Relaxed structures from a DFT study of Be on Ir's site at the coherent twin boundary on (111) in Ir (Fm-3m)

They can include metastable forms and reference structures, such as a clean host or a free molecule. Learned potentials proposed many of the starting structures, and made any amorphous part.

A guest at one site (BeIr191), relaxed in r2SCAN:
192
Lattice="8.1569 -4.7094 0 0 9.4187 0 0 0 35.5277" pbc="T T T"
Ir 4.078 -2.355 -0.003
Ir 6.817 -2.389 -0.003
Be 0 0 -0.003
Ir 2.679 0 -0.003
Ir 5.438 0 -0.003
Ir 1.339 2.32 -0.003
Ir 4.078 2.355 -0.003
Ir 6.817 2.389 -0.003
Ir 0 4.709 -0.003
Ir 2.719 4.709 -0.003
Ir 5.478 4.709 -0.003
Ir 1.339 7.099 -0.003
Ir 5.446 -3.144 2.203
Ir 1.345 -0.776 2.193
Ir 4.077 -0.789 2.208
Ir 6.802 -0.784 2.208
Ir 0 1.553 2.193
Ir 2.711 1.565 2.203
Ir 5.435 1.573 2.208
Ir 1.355 3.926 2.208
Ir 4.08 3.92 2.208
Ir 6.812 3.933 2.193
Ir 0 6.289 2.203
Ir 2.722 6.282 2.208
Ir 6.8 -3.926 4.432
Ir 2.718 -1.569 4.435
Ir 5.444 -1.571 4.431
Ir 1.357 0.783 4.432
Ir 4.074 0.781 4.431
Ir 6.796 0.791 4.431
Ir 0 3.138 4.435
Ir 2.713 3.138 4.431
Ir 5.439 3.14 4.435
Ir 1.361 5.5 4.431
Ir 4.083 5.49 4.431
Ir 0 7.852 4.432
Ir 4.074 -2.352 6.633
Ir 6.796 -2.355 6.645
Ir 0 0 6.639
Ir 2.719 0.001 6.645
Ir 5.438 0 6.643
Ir 1.361 2.354 6.645
Ir 4.083 2.357 6.633
Ir 6.798 2.354 6.645
Ir 0 4.705 6.633
Ir 2.719 4.709 6.643
Ir 5.438 4.71 6.645
Ir 1.359 7.063 6.645
Ir 5.438 -3.14 8.87
Ir 1.359 -0.784 8.872
Ir 4.078 -0.785 8.873
Ir 6.798 -0.786 8.873
Ir 0 1.569 8.872
Ir 2.719 1.57 8.87
Ir 5.438 1.571 8.873
Ir 1.359 3.924 8.873
Ir 4.079 3.924 8.873
Ir 6.798 3.925 8.872
Ir 0 6.279 8.87
Ir 2.719 6.28 8.873
Ir 4.078 -2.355 11.102
Ir 6.798 -2.354 11.104
Ir 0 0 11.105
Ir 2.719 -0.001 11.104
Ir 5.438 0 11.102
Ir 1.359 2.355 11.104
Ir 4.079 2.355 11.102
Ir 6.797 2.355 11.104
Ir 0 4.709 11.102
Ir 2.719 4.709 11.102
Ir 5.438 4.709 11.104
Ir 1.36 7.064 11.104
Ir 6.797 -3.924 13.314
Ir 2.719 -1.57 13.314
Ir 5.437 -1.57 13.313
Ir 1.36 0.785 13.314
Ir 4.079 0.785 13.313
Ir 6.798 0.784 13.313
Ir 0 3.14 13.314
Ir 2.719 3.14 13.313
Ir 5.437 3.139 13.314
Ir 1.359 5.494 13.313
Ir 4.078 5.495 13.313
Ir 0 7.849 13.314
Ir 5.438 -3.14 15.538
Ir 1.36 -0.785 15.538
Ir 4.078 -0.785 15.539
Ir 6.798 -0.785 15.539
Ir 0 1.57 15.538
Ir 2.719 1.57 15.538
Ir 5.438 1.57 15.539
Ir 1.359 3.925 15.539
Ir 4.078 3.924 15.539
Ir 6.797 3.924 15.538
Ir 0 6.28 15.538
Ir 2.719 6.279 15.539
Ir 4.078 -2.355 17.76
Ir 6.797 -2.355 17.76
Ir 0 0 17.76
Ir 2.719 0 17.76
Ir 5.438 0 17.76
Ir 1.36 2.355 17.76
Ir 4.078 2.355 17.76
Ir 6.797 2.355 17.76
Ir 0 4.709 17.76
Ir 2.719 4.709 17.76
Ir 5.438 4.709 17.76
Ir 1.36 7.064 17.76
Ir 6.797 -3.924 19.982
Ir 2.719 -1.57 19.982
Ir 5.438 -1.57 19.982
Ir 1.36 0.785 19.982
Ir 4.078 0.785 19.982
Ir 6.798 0.785 19.982
Ir 0 3.139 19.982
Ir 2.719 3.14 19.982
Ir 5.438 3.14 19.982
Ir 1.359 5.494 19.982
Ir 4.078 5.494 19.982
Ir 0 7.849 19.982
Ir 5.437 -3.139 22.207
Ir 1.36 -0.785 22.207
Ir 4.079 -0.785 22.207
Ir 6.798 -0.784 22.207
Ir 0 1.57 22.207
Ir 2.719 1.57 22.207
Ir 5.437 1.57 22.207
Ir 1.359 3.925 22.207
Ir 4.078 3.924 22.207
Ir 6.797 3.924 22.207
Ir 0 6.279 22.207
Ir 2.719 6.279 22.207
Ir 4.079 -2.355 24.419
Ir 6.797 -2.355 24.417
Ir 0 0 24.416
Ir 2.719 0.001 24.417
Ir 5.438 0 24.419
Ir 1.36 2.355 24.417
Ir 4.078 2.355 24.419
Ir 6.798 2.354 24.417
Ir 0 4.709 24.419
Ir 2.719 4.709 24.419
Ir 5.438 4.71 24.417
Ir 1.359 7.063 24.417
Ir 6.798 -3.925 26.648
Ir 5.438 -1.571 26.648
Ir 1.359 0.784 26.648
Ir 4.078 0.785 26.648
Ir 6.798 0.786 26.648
Ir 2.719 3.139 26.648
Ir 1.359 5.495 26.648
Ir 4.079 5.494 26.648
Ir 0 7.85 26.648
Ir 2.719 -1.57 26.65
Ir 0 3.139 26.65
Ir 5.438 3.14 26.65
Ir 4.083 -2.357 28.888
Ir 6.798 -2.354 28.876
Ir 0 0 28.882
Ir 2.719 -0.001 28.876
Ir 5.438 0 28.878
Ir 1.359 2.355 28.876
Ir 4.074 2.352 28.888
Ir 6.796 2.355 28.876
Ir 0 4.714 28.888
Ir 2.719 4.709 28.878
Ir 5.438 4.708 28.876
Ir 1.361 7.064 28.876
Ir 5.439 -3.14 31.086
Ir 1.357 -0.783 31.089
Ir 4.074 -0.781 31.09
Ir 6.796 -0.791 31.09
Ir 0 1.566 31.089
Ir 2.718 1.569 31.086
Ir 5.444 1.571 31.09
Ir 1.361 3.919 31.09
Ir 4.083 3.929 31.09
Ir 6.8 3.926 31.089
Ir 0 6.28 31.086
Ir 2.713 6.281 31.09
Ir 6.812 -3.933 33.328
Ir 2.711 -1.565 33.317
Ir 5.435 -1.573 33.312
Ir 1.345 0.776 33.328
Ir 4.077 0.789 33.312
Ir 6.802 0.784 33.312
Ir 0 3.13 33.317
Ir 2.722 3.136 33.312
Ir 5.446 3.144 33.317
Ir 1.355 5.493 33.312
Ir 4.08 5.499 33.312
Ir 0 7.866 33.328
